Relaxed structures from a DFT study of these cases:
- MoCl5 adsorbed on a full inhibitor layer of trichloro(propyl)silane (bound by Si(nPr)Cl3 + H* → SiC3H7Cl2* + HCl; 2.7 per nm²) on amorphous Al2O3 with 7.2 OH per nm²
- the reaction O-H* + MoCl5 → O-MoCl4* + HCl at a full inhibitor layer of trichloro(propyl)silane (bound by Si(nPr)Cl3 + H* → SiC3H7Cl2* + HCl; 2.7 per nm²) on amorphous Al2O3 with 7.2 OH per nm²
- the reaction MoCl5 → MoCl4* + Cl* at a full inhibitor layer of trichloro(propyl)silane (bound by Si(nPr)Cl3 + H* → SiC3H7Cl2* + HCl; 2.7 per nm²) on amorphous Al2O3 with 7.2 OH per nm²
- the reaction O-[C3H7Cl2Si]* + MoCl5 → O-MoCl4* + [C3H7Cl2Si]Cl at a full inhibitor layer of trichloro(propyl)silane (bound by Si(nPr)Cl3 + H* → SiC3H7Cl2* + HCl; 2.7 per nm²) on amorphous Al2O3 with 7.2 OH per nm²
- MoCl5 adsorbed on a full inhibitor layer of trichloro(propyl)silane (bound by Si(nPr)Cl3 + H* → SiC3H7Cl2* + HCl; 2.7 per nm²), less one molecule per cell, on amorphous Al2O3 with 7.2 OH per nm²
- the reaction O-H* + MoCl5 → O-MoCl4* + HCl at a full inhibitor layer of trichloro(propyl)silane (bound by Si(nPr)Cl3 + H* → SiC3H7Cl2* + HCl; 2.7 per nm²), less one molecule per cell, on amorphous Al2O3 with 7.2 OH per nm²
- the reaction MoCl5 → MoCl4* + Cl* at a full inhibitor layer of trichloro(propyl)silane (bound by Si(nPr)Cl3 + H* → SiC3H7Cl2* + HCl; 2.7 per nm²), less one molecule per cell, on amorphous Al2O3 with 7.2 OH per nm²
- the reaction O-[C3H7Cl2Si]* + MoCl5 → O-MoCl4* + [C3H7Cl2Si]Cl at a full inhibitor layer of trichloro(propyl)silane (bound by Si(nPr)Cl3 + H* → SiC3H7Cl2* + HCl; 2.7 per nm²), less one molecule per cell, on amorphous Al2O3 with 7.2 OH per nm²

They can include metastable forms and reference structures, such as a clean host or a free molecule. Learned potentials proposed many of the starting structures, and made any amorphous part.

A slab (Al36C9Cl11H32MoO61Si3, net moment 1 μB), relaxed in r2SCAN+rVV10 with the first 52 atoms held:
153
Lattice="10.3634 0 0 -0.0736 10.699 0 0 0 30" pbc="T T F"
H 0.559 4.656 6
H 9.607 0.713 6.199
H 5.632 10.403 6.731
O 0.467 5.129 6.829
O 9.748 10.666 6.761
H 9.216 6.821 7.071
O 5.081 10.394 7.52
H 5.85 3.325 7.611
H 1.074 0.032 7.696
O 8.667 6.339 7.703
O 9.895 2.857 7.856
O 7.309 9.059 7.923
O 7.394 1.112 8.008
O 5.21 2.731 8.013
O 2.407 3.369 8.13
Al 9.449 4.684 8.081
Al 1.776 5.05 8.104
O 2.843 6.349 8.106
Al 8.641 10.293 8.097
O 1.708 0.529 8.281
Al 1.059 2.227 8.485
Al 5.694 1.061 8.626
O 7.882 4.029 8.639
O 9.609 8.793 8.656
Al 8.473 2.212 8.85
Al 5.698 9.097 8.78
Al 8.071 7.672 8.858
O 3.776 9.044 9.201
Al 3.864 3.176 9.336
O 0.419 4.942 9.326
O 9.387 0.712 9.424
Al 3.141 7.388 9.432
O 4.031 1.361 9.509
O 6.329 7.542 9.528
Al 2.936 10.63 9.5
O 5.972 10.427 9.972
Al 6.879 4.149 10.114
O 0.801 2.328 10.245
O 5.134 4.168 10.174
Al 10.305 8.272 10.16
O 1.593 7.613 10.329
O 9.011 7.104 10.36
O 7.605 2.534 10.503
O 2.728 4.054 10.619
Al 0.226 0.58 10.739
O 4.096 6.629 10.674
Al 0.954 4.024 10.781
O 1.936 10.629 10.955
O 7.274 5.504 11.122
Al 5.875 6.843 11.183
O 9.971 9.604 11.252
Al 4.009 4.947 11.604
Al 5.882 10.154 11.645
Al 8.891 5.947 11.699
O 10.007 4.485 11.87
Al 8.026 1.853 12.114
Al 1.986 7.25 12.077
O 6.354 8.465 12.177
O 9.734 1.308 12.253
O 4.38 10.583 12.503
O 6.863 0.62 12.577
O 2.452 5.622 12.603
O 5.216 5.979 12.613
O 0.245 7.368 12.618
O 4.559 3.555 12.738
Al 2.549 10.405 12.684
Al 10.115 9.084 12.909
O 2.718 8.535 13.041
O 2.241 1.511 13.349
O 7.727 3.186 13.29
O 8.596 5.836 13.477
O 0.91 10.214 13.503
Al 9.532 4.245 13.623
Al 0.376 1.187 13.791
Al 3.553 2.552 13.778
Al 6.04 3.406 13.83
Al 7.048 8.46 13.849
O 8.802 8.562 13.947
Al 5.389 0.236 14.051
Al 5.063 6.181 14.303
Al 2.164 5.425 14.361
Al 9.84 6.877 14.389
O 5.107 1.922 14.479
O 10.111 2.805 14.48
O 0.435 5.324 14.474
O 6.668 9.967 14.74
O 2.937 3.883 14.822
O 6 4.788 14.929
O 3.429 6.631 14.875
O 6.355 7.23 14.856
Al 2.768 8.372 14.933
O 3.872 9.973 14.871
O 0.924 7.871 15.098
O 9.657 0.508 15.18
Al 8.091 10.409 15.731
H 3.035 3.736 15.779
H 3.914 10.193 15.821
Al 9.356 2.11 15.947
Al 7.193 5.863 15.863
O 8.821 6.698 15.916
H 0.824 8.029 16.049
O 7.7 1.422 16.241
H 8.702 7.536 16.413
O 2.683 8.619 16.717
Cl 2.251 1.707 16.802
O 7.703 4.359 16.865
H 7.105 1.668 16.968
O 8.341 9.238 16.997
O 10.006 2.835 17.345
Cl 4.922 3.453 17.5
Cl 1.723 4.991 17.468
Cl 5.109 9.993 17.635
Cl 6.37 6.605 17.786
Si 1.094 3.056 17.951
Si 3.392 8.898 18.123
H 0.349 7.836 18.173
Mo 6.962 4.151 18.498
H 9.327 6.866 18.627
Si 8.782 9.197 18.568
H 3.983 6.576 18.767
Cl 9.81 0.261 18.929
C 9.888 7.766 18.899
Cl 7.143 2.002 19.232
C 3.541 7.448 19.249
Cl 2.427 10.261 19.321
H 2.48 7.198 19.384
H 3.514 2.302 19.691
C 1.415 2.838 19.75
Cl 8.881 4.684 19.703
H 3.219 4.007 19.922
Cl 7.221 9.211 19.88
H 1.038 1.859 20.053
C 2.864 3.014 20.206
H 0.775 3.573 20.248
Cl 5.76 4.857 20.339
H 0.654 6.617 20.288
C 0.132 7.58 20.302
H 0.897 8.344 20.455
H 5.232 7.464 20.572
C 4.176 7.724 20.623
H 4.134 8.79 20.863
H 8.677 6.958 21.338
H 3.432 5.88 21.502
C 9.547 7.595 21.497
C 2.989 2.827 21.712
C 3.503 6.942 21.746
H 9.193 8.6 21.721
H 2.491 7.311 21.925
H 2.684 1.819 22.004
H 4.02 2.975 22.038
H 2.355 3.536 22.251
H 10.075 7.226 22.379
H 4.064 7.034 22.678

A slab (Al36C9Cl11H32MoO61Si3, net moment 1 μB), relaxed in r2SCAN+rVV10 with the first 52 atoms held:
153
Lattice="10.3634 0 0 -0.0736 10.699 0 0 0 30" pbc="T T F"
H 0.559 4.656 6
H 9.607 0.713 6.199
H 5.632 10.403 6.731
O 0.467 5.129 6.829
O 9.748 10.666 6.761
H 9.216 6.821 7.071
O 5.081 10.394 7.52
H 5.85 3.325 7.611
H 1.074 0.032 7.696
O 8.667 6.339 7.703
O 9.895 2.857 7.856
O 7.309 9.059 7.923
O 7.394 1.112 8.008
O 5.21 2.731 8.013
O 2.407 3.369 8.13
Al 9.449 4.684 8.081
Al 1.776 5.05 8.104
O 2.843 6.349 8.106
Al 8.641 10.293 8.097
O 1.708 0.529 8.281
Al 1.059 2.227 8.485
Al 5.694 1.061 8.626
O 7.882 4.029 8.639
O 9.609 8.793 8.656
Al 8.473 2.212 8.85
Al 5.698 9.097 8.78
Al 8.071 7.672 8.858
O 3.776 9.044 9.201
Al 3.864 3.176 9.336
O 0.419 4.942 9.326
O 9.387 0.712 9.424
Al 3.141 7.388 9.432
O 4.031 1.361 9.509
O 6.329 7.542 9.528
Al 2.936 10.63 9.5
O 5.972 10.427 9.972
Al 6.879 4.149 10.114
O 0.801 2.328 10.245
O 5.134 4.168 10.174
Al 10.305 8.272 10.16
O 1.593 7.613 10.329
O 9.011 7.104 10.36
O 7.605 2.534 10.503
O 2.728 4.054 10.619
Al 0.226 0.58 10.739
O 4.096 6.629 10.674
Al 0.954 4.024 10.781
O 1.936 10.629 10.955
O 7.274 5.504 11.122
Al 5.875 6.843 11.183
O 9.971 9.604 11.252
Al 4.009 4.947 11.604
Al 5.869 10.158 11.649
Al 8.891 5.945 11.687
O 9.999 4.474 11.865
Al 8.006 1.858 12.121
Al 1.976 7.251 12.063
O 6.348 8.48 12.205
O 9.713 1.311 12.261
O 2.415 5.603 12.533
O 4.361 10.59 12.498
O 6.846 0.62 12.597
O 5.234 5.963 12.6
O 0.253 7.374 12.621
Al 2.523 10.403 12.709
O 4.545 3.58 12.776
Al 10.095 9.073 12.916
O 2.714 8.531 13.029
O 7.709 3.191 13.299
O 2.214 1.492 13.366
O 8.604 5.856 13.447
O 0.863 10.216 13.531
Al 9.512 4.267 13.615
Al 0.319 1.18 13.812
Al 3.528 2.544 13.763
Al 6.032 3.402 13.877
Al 7.051 8.49 13.885
O 8.804 8.515 13.975
Al 5.348 0.241 14.053
Al 2.155 5.376 14.276
Al 5.086 6.152 14.285
Al 9.824 6.884 14.399
O 5.071 1.923 14.495
O 10.103 2.829 14.496
O 0.436 5.34 14.47
O 3.426 6.541 14.749
O 2.814 3.819 14.793
O 6.621 9.987 14.797
O 6.353 7.232 14.856
Al 2.82 8.28 14.891
O 3.803 10.01 14.854
O 6.004 4.785 14.982
O 0.939 7.898 15.132
O 9.53 0.546 15.228
H 2.5 3.477 15.662
H 3.808 10.259 15.799
Al 9.283 2.175 15.933
O 8.808 6.514 15.945
Al 7.909 10.598 15.874
Al 7.069 5.947 16.003
H 0.734 8.292 15.997
O 7.546 1.679 16.133
O 3.152 8.25 16.622
H 9.326 6.197 16.701
H 7.041 1.97 16.912
Cl 2.031 2.097 16.972
O 7.425 4.527 17.149
O 9.688 2.874 17.435
O 8.013 9.814 17.385
Cl 4.5 3.957 17.702
Cl 1.147 5.252 17.652
Cl 6.119 6.876 17.778
Cl 1.059 9.823 17.818
Cl 4.322 0 17.9
Si 2.984 9.042 17.975
Si 0.701 3.273 18.129
H 9.794 7.732 18.352
Mo 6.577 4.394 18.71
Si 8.252 9.491 18.946
Cl 6.657 2.175 19.217
H 8.389 7.122 19.204
C 9.152 7.901 19.222
H 2.392 7.402 19.613
H 4.123 7.666 19.593
C 3.16 8.186 19.586
Cl 9.331 0.345 19.868
H 1.533 1.926 19.918
C 1.078 2.924 19.898
H 2.901 4.098 19.988
Cl 8.54 4.686 19.981
Cl 6.492 9.422 20.011
H 0.127 2.847 20.431
Cl 5.436 5.313 20.506
H 0.129 6.804 20.473
C 9.969 7.766 20.51
H 0.375 8.542 20.534
C 1.997 3.943 20.583
H 1.488 4.91 20.627
C 3.039 9.099 20.813
H 2.107 9.672 20.767
H 3.848 9.834 20.799
H 8.331 7.097 21.761
C 9.138 7.832 21.784
H 8.691 8.817 21.923
H 2.931 2.553 21.957
C 2.38 3.496 21.986
H 2.276 7.572 22.147
C 3.092 8.298 22.107
H 4.032 7.747 22.179
H 3.017 4.239 22.47
H 1.494 3.348 22.608
H 9.759 7.624 22.658
H 3.01 8.947 22.98

A slab (Al36C9Cl6H32O61Si3), relaxed in r2SCAN+rVV10 with the first 52 atoms held:
147
Lattice="10.3634 0 0 -0.0736 10.699 0 0 0 30" pbc="T T F"
H 0.559 4.656 6
H 9.607 0.713 6.199
H 5.632 10.403 6.731
O 0.467 5.129 6.829
O 9.748 10.666 6.761
H 9.216 6.821 7.071
O 5.081 10.394 7.52
H 5.85 3.325 7.611
H 1.074 0.032 7.696
O 8.667 6.339 7.703
O 9.895 2.857 7.856
O 7.309 9.059 7.923
O 7.394 1.112 8.008
O 5.21 2.731 8.013
O 2.407 3.369 8.13
Al 9.449 4.684 8.081
Al 1.776 5.05 8.104
O 2.843 6.349 8.106
Al 8.641 10.293 8.097
O 1.708 0.529 8.281
Al 1.059 2.227 8.485
Al 5.694 1.061 8.626
O 7.882 4.029 8.639
O 9.609 8.793 8.656
Al 8.473 2.212 8.85
Al 5.698 9.097 8.78
Al 8.071 7.672 8.858
O 3.776 9.044 9.201
Al 3.864 3.176 9.336
O 0.419 4.942 9.326
O 9.387 0.712 9.424
Al 3.141 7.388 9.432
O 4.031 1.361 9.509
O 6.329 7.542 9.528
Al 2.936 10.63 9.5
O 5.972 10.427 9.972
Al 6.879 4.149 10.114
O 0.801 2.328 10.245
O 5.134 4.168 10.174
Al 10.305 8.272 10.16
O 1.593 7.613 10.329
O 9.011 7.104 10.36
O 7.605 2.534 10.503
O 2.728 4.054 10.619
Al 0.226 0.58 10.739
O 4.096 6.629 10.674
Al 0.954 4.024 10.781
O 1.936 10.629 10.955
O 7.274 5.504 11.122
Al 5.875 6.843 11.183
O 9.971 9.604 11.252
Al 4.009 4.947 11.604
Al 5.875 10.114 11.636
Al 8.894 5.925 11.698
O 10.08 4.567 11.956
Al 8.002 1.817 12.095
Al 2.005 7.282 12.084
O 9.717 1.297 12.206
O 6.373 8.458 12.204
O 4.377 10.557 12.488
O 6.861 0.55 12.586
O 2.489 5.647 12.585
O 5.232 5.972 12.621
O 0.298 7.447 12.67
Al 2.546 10.415 12.684
O 4.493 3.579 12.771
Al 10.112 9.152 12.905
O 2.747 8.549 13.069
O 7.584 3.112 13.177
O 2.295 1.467 13.315
O 8.644 5.945 13.5
O 0.897 10.26 13.525
Al 0.368 1.242 13.73
Al 3.519 2.552 13.79
Al 5.999 3.355 13.802
Al 9.741 4.374 13.837
Al 7.096 8.536 13.886
Al 5.392 0.247 14.007
O 8.845 8.611 13.975
O 0.144 2.883 14.34
Al 2.284 5.429 14.321
Al 5.147 6.179 14.324
Al 9.964 7.073 14.44
O 5.06 1.91 14.494
O 0.589 5.549 14.562
O 6.533 7.152 14.778
O 6.635 10.011 14.801
O 2.884 3.841 14.885
O 6.029 4.738 14.921
O 3.51 6.622 14.87
Al 2.851 8.369 14.948
O 3.921 9.97 14.905
O 9.44 0.808 14.997
Al 7.645 5.64 15.07
O 0.983 8.096 15.179
O 8.645 4.188 15.353
Al 8.073 0.014 15.742
Al 9.237 2.535 15.708
H 2.642 3.57 15.795
H 4.015 10.186 15.848
O 8.896 6.722 15.943
H 0.737 8.525 16.011
O 7.607 1.686 16.266
H 9.416 6.189 16.562
O 2.991 8.455 16.737
H 7.002 1.972 16.951
O 8.314 9.626 17.03
O 10.115 2.631 17.225
Cl 2.736 2.83 17.763
Cl 0.824 5.391 17.935
Cl 1.122 10.378 18.01
Cl 4.481 0.029 18.055
Cl 6.245 7.716 18.124
Si 2.895 9.284 18.071
Si 0.751 3.322 18.215
Si 7.927 8.907 18.39
H 10.164 8.068 18.551
H 8.989 6.793 18.797
C 9.249 7.812 19.093
H 3.828 7.69 19.618
H 2.075 7.678 19.652
C 2.949 8.341 19.655
Cl 7.437 10.371 19.776
C 0.469 2.964 20.002
H 0.587 1.879 20.114
H 9.774 3.17 20.206
C 9.503 7.841 20.602
H 2.415 3.542 20.74
H 0.057 7.277 20.807
H 1.195 4.786 20.898
H 9.693 8.868 20.929
C 2.97 9.193 20.927
H 3.856 9.835 20.917
H 2.103 9.863 20.936
C 1.364 3.709 20.994
H 8.189 6.199 21.116
H 7.428 7.783 21.247
C 8.36 7.238 21.408
H 2.074 7.716 22.238
H 3.837 7.673 22.204
C 2.97 8.338 22.188
C 1.11 3.274 22.432
H 8.576 7.256 22.477
H 1.318 2.209 22.558
H 0.068 3.441 22.712
H 1.739 3.825 23.132
H 3.002 8.955 23.088

A slab (Al36C9Cl6H32O61Si3), relaxed in r2SCAN+rVV10 with the first 52 atoms held:
147
Lattice="10.3634 0 0 -0.0736 10.699 0 0 0 30" pbc="T T F"
H 0.559 4.656 6
H 9.607 0.713 6.199
H 5.632 10.403 6.731
O 0.467 5.129 6.829
O 9.748 10.666 6.761
H 9.216 6.821 7.071
O 5.081 10.394 7.52
H 5.85 3.325 7.611
H 1.074 0.032 7.696
O 8.667 6.339 7.703
O 9.895 2.857 7.856
O 7.309 9.059 7.923
O 7.394 1.112 8.008
O 5.21 2.731 8.013
O 2.407 3.369 8.13
Al 9.449 4.684 8.081
Al 1.776 5.05 8.104
O 2.843 6.349 8.106
Al 8.641 10.293 8.097
O 1.708 0.529 8.281
Al 1.059 2.227 8.485
Al 5.694 1.061 8.626
O 7.882 4.029 8.639
O 9.609 8.793 8.656
Al 8.473 2.212 8.85
Al 5.698 9.097 8.78
Al 8.071 7.672 8.858
O 3.776 9.044 9.201
Al 3.864 3.176 9.336
O 0.419 4.942 9.326
O 9.387 0.712 9.424
Al 3.141 7.388 9.432
O 4.031 1.361 9.509
O 6.329 7.542 9.528
Al 2.936 10.63 9.5
O 5.972 10.427 9.972
Al 6.879 4.149 10.114
O 0.801 2.328 10.245
O 5.134 4.168 10.174
Al 10.305 8.272 10.16
O 1.593 7.613 10.329
O 9.011 7.104 10.36
O 7.605 2.534 10.503
O 2.728 4.054 10.619
Al 0.226 0.58 10.739
O 4.096 6.629 10.674
Al 0.954 4.024 10.781
O 1.936 10.629 10.955
O 7.274 5.504 11.122
Al 5.875 6.843 11.183
O 9.971 9.604 11.252
Al 4.009 4.947 11.604
Al 5.884 10.118 11.642
Al 8.891 5.924 11.7
O 10.068 4.551 11.956
Al 8.008 1.814 12.09
Al 1.996 7.286 12.08
O 9.729 1.312 12.204
O 6.381 8.452 12.194
O 4.376 10.525 12.503
O 6.877 0.552 12.575
O 2.472 5.656 12.552
O 5.234 5.972 12.618
O 0.289 7.452 12.68
Al 2.534 10.394 12.694
O 4.502 3.587 12.79
Al 10.087 9.147 12.905
O 2.743 8.535 13.082
O 7.615 3.108 13.188
O 2.287 1.439 13.288
O 8.633 5.937 13.502
O 0.877 10.239 13.541
Al 0.361 1.22 13.725
Al 3.501 2.543 13.775
Al 6.011 3.323 13.803
Al 9.713 4.359 13.827
Al 7.085 8.516 13.876
Al 5.318 0.219 14.042
O 8.834 8.606 13.993
Al 2.266 5.411 14.287
Al 5.156 6.147 14.326
O 0.199 2.88 14.383
O 5.042 1.898 14.486
O 0.566 5.536 14.533
Al 9.969 7.069 14.451
O 2.582 3.729 14.739
H 1.638 3.35 14.818
O 3.509 6.564 14.842
O 6.536 7.134 14.774
O 6.58 9.985 14.777
O 9.368 0.834 14.934
O 6.044 4.71 14.912
O 3.815 10.006 14.929
Al 2.852 8.325 14.956
Al 7.645 5.629 15.075
O 1.013 8.054 15.226
O 8.656 4.171 15.356
Al 8.007 0.032 15.69
Al 9.197 2.514 15.733
H 3.781 10.248 15.868
O 8.912 6.691 15.96
H 0.825 8.349 16.133
O 7.54 1.701 16.23
H 9.434 6.123 16.542
O 3.094 8.379 16.735
H 6.987 1.946 16.974
O 8.217 9.674 17.001
Cl 2.644 1.748 17.215
O 10.079 2.504 17.237
Cl 1.528 4.855 17.706
Cl 5.303 6.544 17.716
Si 1.051 2.836 18.007
Si 3.987 8.134 18.015
Cl 0.52 9.516 18.246
Cl 5.161 9.832 18.3
Si 8.815 9.482 18.451
H 8.401 7.106 18.637
C 8.318 7.943 19.339
H 2.348 7.022 19.383
H 7.248 8.048 19.549
C 3.104 7.785 19.602
Cl 8.424 0.398 19.663
C 1.019 2.546 19.827
H 2.552 8.691 19.874
H 0.821 1.477 19.973
H 9.353 3.228 20.095
H 2.019 2.739 20.231
H 0.201 4.447 20.439
H 10.126 7.409 20.389
H 4.556 6.453 20.49
C 10.331 3.385 20.56
C 9.086 7.65 20.631
H 8.396 5.601 20.814
C 3.978 7.337 20.776
H 4.706 8.12 21.012
H 9.119 8.548 21.256
C 8.457 6.508 21.42
H 7.441 6.766 21.73
H 2.429 6.22 21.798
C 10.251 3.04 22.041
C 3.141 7.022 22.011
H 9.994 1.988 22.179
H 9.035 6.276 22.316
H 2.567 7.895 22.329
H 0.846 3.218 22.535
H 9.494 3.641 22.549
H 3.765 6.704 22.848

A slab (Al36C9Cl11H32MoO61Si3, net moment 1 μB), relaxed in r2SCAN+rVV10 with the first 52 atoms held:
153
Lattice="10.3634 0 0 -0.0736 10.699 0 0 0 30" pbc="T T F"
H 0.559 4.656 6
H 9.607 0.713 6.199
H 5.632 10.403 6.731
O 0.467 5.129 6.829
O 9.748 10.666 6.761
H 9.216 6.821 7.071
O 5.081 10.394 7.52
H 5.85 3.325 7.611
H 1.074 0.032 7.696
O 8.667 6.339 7.703
O 9.895 2.857 7.856
O 7.309 9.059 7.923
O 7.394 1.112 8.008
O 5.21 2.731 8.013
O 2.407 3.369 8.13
Al 9.449 4.684 8.081
Al 1.776 5.05 8.104
O 2.843 6.349 8.106
Al 8.641 10.293 8.097
O 1.708 0.529 8.281
Al 1.059 2.227 8.485
Al 5.694 1.061 8.626
O 7.882 4.029 8.639
O 9.609 8.793 8.656
Al 8.473 2.212 8.85
Al 5.698 9.097 8.78
Al 8.071 7.672 8.858
O 3.776 9.044 9.201
Al 3.864 3.176 9.336
O 0.419 4.942 9.326
O 9.387 0.712 9.424
Al 3.141 7.388 9.432
O 4.031 1.361 9.509
O 6.329 7.542 9.528
Al 2.936 10.63 9.5
O 5.972 10.427 9.972
Al 6.879 4.149 10.114
O 0.801 2.328 10.245
O 5.134 4.168 10.174
Al 10.305 8.272 10.16
O 1.593 7.613 10.329
O 9.011 7.104 10.36
O 7.605 2.534 10.503
O 2.728 4.054 10.619
Al 0.226 0.58 10.739
O 4.096 6.629 10.674
Al 0.954 4.024 10.781
O 1.936 10.629 10.955
O 7.274 5.504 11.122
Al 5.875 6.843 11.183
O 9.971 9.604 11.252
Al 4.009 4.947 11.604
Al 5.909 10.116 11.636
Al 8.877 5.926 11.707
O 10.049 4.547 11.937
Al 8.026 1.822 12.086
Al 2 7.301 12.085
O 9.739 1.292 12.236
O 6.407 8.438 12.186
O 4.416 10.537 12.486
O 6.91 0.545 12.582
O 2.491 5.686 12.562
O 5.236 5.988 12.623
O 4.555 3.569 12.737
O 0.279 7.497 12.706
Al 2.57 10.411 12.691
Al 10.119 9.185 12.912
O 7.671 3.155 13.144
O 2.727 8.572 13.067
O 2.325 1.435 13.244
O 8.65 6.02 13.498
O 0.868 10.275 13.617
Al 3.571 2.513 13.73
Al 0.391 1.266 13.75
Al 6.058 3.359 13.758
Al 9.642 4.327 13.796
Al 7.049 8.443 13.869
Al 5.438 0.219 14.019
O 8.804 8.891 14.061
Al 2.299 5.407 14.307
Al 5.174 6.135 14.334
O 5.134 1.898 14.444
O 0.237 2.896 14.379
Al 10.048 6.957 14.422
O 0.589 5.451 14.489
O 2.621 3.705 14.62
H 1.656 3.341 14.683
O 6.664 9.953 14.79
O 6.032 4.694 14.899
O 3.533 6.597 14.862
O 6.512 7.133 14.859
O 3.944 9.953 14.868
Al 2.876 8.354 14.952
O 9.281 0.98 15.121
O 1.044 7.989 15.19
O 8.661 4.146 15.321
Al 7.609 5.596 15.394
Al 8.355 10.186 15.384
O 8.95 6.8 15.833
H 3.965 10.188 15.809
Al 9.367 2.642 15.926
H 0.932 8.068 16.154
Cl 2.462 1.331 16.664
H 9.305 6.759 16.73
O 2.954 8.578 16.739
O 8.57 9.526 16.943
O 0.132 2.864 17.216
O 7.988 2.534 17.365
Cl 2.384 4.784 17.355
Cl 5.083 2.695 17.745
Cl 7.171 5.453 17.668
Cl 5.365 10.023 17.729
H 5.134 1.375 17.778
Si 1.591 2.913 17.791
Si 3.684 8.762 18.131
Cl 0.114 7.64 18.33
Si 9.023 9.172 18.426
Cl 4.489 7.012 18.792
Mo 7.382 3.218 18.855
H 7.129 7.835 19.11
Cl 10.104 0.072 19.212
H 2.303 10.442 19.193
C 2.818 9.549 19.55
H 2.811 1.888 19.615
C 1.991 2.614 19.581
C 7.76 8.57 19.618
Cl 9.275 3.895 19.893
H 2.03 8.853 19.856
H 7.114 9.421 19.85
H 1.124 2.119 20.028
H 3.249 4.325 19.973
Cl 7.119 1.354 20.157
Cl 5.977 4.393 20.341
C 2.374 3.843 20.414
H 1.567 4.582 20.381
H 4.401 10.684 20.495
H 8.816 7.024 20.695
C 3.709 9.876 20.755
C 8.325 7.977 20.915
H 4.334 9.014 21.006
H 9.094 8.639 21.33
H 6.441 7.117 21.546
H 2.319 0.435 21.748
H 3.522 2.769 21.904
C 2.683 3.468 21.856
C 7.224 7.765 21.946
C 2.881 10.275 21.97
H 6.764 8.718 22.221
H 1.822 2.997 22.338
H 2.228 9.456 22.281
H 2.957 4.35 22.437
H 3.52 10.537 22.815
H 7.613 7.302 22.855

A slab (Al36C9Cl10H31MoO61Si3, net moment 1 μB), relaxed in r2SCAN+rVV10 with the first 52 atoms held:
151
Lattice="10.3634 0 0 -0.0736 10.699 0 0 0 30" pbc="T T F"
H 0.559 4.656 6
H 9.607 0.713 6.199
H 5.632 10.403 6.731
O 0.467 5.129 6.829
O 9.748 10.666 6.761
H 9.216 6.821 7.071
O 5.081 10.394 7.52
H 5.85 3.325 7.611
H 1.074 0.032 7.696
O 8.667 6.339 7.703
O 9.895 2.857 7.856
O 7.309 9.059 7.923
O 7.394 1.112 8.008
O 5.21 2.731 8.013
O 2.407 3.369 8.13
Al 9.449 4.684 8.081
Al 1.776 5.05 8.104
O 2.843 6.349 8.106
Al 8.641 10.293 8.097
O 1.708 0.529 8.281
Al 1.059 2.227 8.485
Al 5.694 1.061 8.626
O 7.882 4.029 8.639
O 9.609 8.793 8.656
Al 8.473 2.212 8.85
Al 5.698 9.097 8.78
Al 8.071 7.672 8.858
O 3.776 9.044 9.201
Al 3.864 3.176 9.336
O 0.419 4.942 9.326
O 9.387 0.712 9.424
Al 3.141 7.388 9.432
O 4.031 1.361 9.509
O 6.329 7.542 9.528
Al 2.936 10.63 9.5
O 5.972 10.427 9.972
Al 6.879 4.149 10.114
O 0.801 2.328 10.245
O 5.134 4.168 10.174
Al 10.305 8.272 10.16
O 1.593 7.613 10.329
O 9.011 7.104 10.36
O 7.605 2.534 10.503
O 2.728 4.054 10.619
Al 0.226 0.58 10.739
O 4.096 6.629 10.674
Al 0.954 4.024 10.781
O 1.936 10.629 10.955
O 7.274 5.504 11.122
Al 5.875 6.843 11.183
O 9.971 9.604 11.252
Al 4.009 4.947 11.604
Al 5.906 10.122 11.64
Al 8.877 5.927 11.708
O 10.049 4.546 11.937
Al 8.03 1.818 12.084
Al 2 7.3 12.087
O 9.746 1.301 12.227
O 6.402 8.438 12.179
O 4.415 10.537 12.5
O 6.918 0.542 12.578
O 2.49 5.684 12.562
O 5.234 5.986 12.622
O 4.549 3.567 12.742
O 0.273 7.49 12.7
Al 2.569 10.408 12.695
Al 10.115 9.179 12.911
O 7.672 3.145 13.148
O 2.728 8.567 13.073
O 2.325 1.436 13.267
O 8.642 6.012 13.502
O 0.873 10.268 13.6
Al 0.396 1.258 13.739
Al 3.572 2.516 13.748
Al 6.057 3.348 13.758
Al 9.656 4.328 13.793
Al 7.043 8.442 13.859
Al 5.419 0.211 14.046
O 8.803 8.871 14.061
Al 2.298 5.415 14.309
Al 5.169 6.13 14.334
O 0.236 2.886 14.39
Al 10.042 6.963 14.426
O 5.133 1.897 14.451
O 0.587 5.456 14.476
H 1.697 3.349 14.748
O 2.641 3.72 14.651
O 6.513 7.128 14.845
O 6.661 9.943 14.782
O 6.039 4.691 14.888
O 3.532 6.596 14.864
O 3.927 9.963 14.893
Al 2.87 8.357 14.966
O 9.299 0.941 15.055
O 1.031 7.992 15.187
O 8.67 4.145 15.314
Al 7.616 5.598 15.341
Al 8.348 10.175 15.381
O 8.942 6.793 15.838
H 3.982 10.177 15.841
Al 9.348 2.598 15.851
H 0.925 8.074 16.151
H 9.301 6.737 16.734
O 2.923 8.548 16.746
Cl 2.578 1.548 16.865
O 7.735 2.321 17.041
O 8.577 9.57 16.956
O 10.317 2.753 17.276
Cl 2.05 4.883 17.374
Cl 7.178 5.42 17.663
Cl 5.315 9.994 17.702
Si 1.401 2.971 17.873
Si 3.684 8.752 18.126
Cl 0.087 7.663 18.332
Si 8.984 9.178 18.445
Mo 7.205 3.084 18.491
Cl 4.956 3.345 18.539
Cl 4.431 6.961 18.797
H 7.065 7.828 19.007
H 2.265 10.412 19.164
Cl 10.034 0.045 19.329
C 2.801 9.537 19.539
C 7.691 8.522 19.576
C 1.665 2.79 19.7
H 2.496 2.091 19.846
H 7.042 9.359 19.849
H 2.036 8.832 19.879
Cl 6.944 1.371 19.989
Cl 8.687 3.987 19.994
H 0.771 2.3 20.097
H 2.83 4.567 20.115
H 1.11 4.785 20.332
H 4.442 0.044 20.403
C 1.93 4.077 20.492
H 8.837 6.974 20.553
C 3.704 9.93 20.713
C 8.228 7.836 20.837
H 4.352 9.09 20.984
H 6.438 6.679 21.222
H 8.887 8.52 21.382
H 2.3 0.489 21.687
C 7.097 7.373 21.748
C 2.893 10.357 21.931
C 2.084 3.787 21.978
H 6.491 8.219 22.081
H 2.921 3.106 22.155
H 2.272 9.534 22.293
H 1.184 3.318 22.383
H 2.271 4.702 22.542
H 7.485 6.867 22.633
H 3.542 10.676 22.749
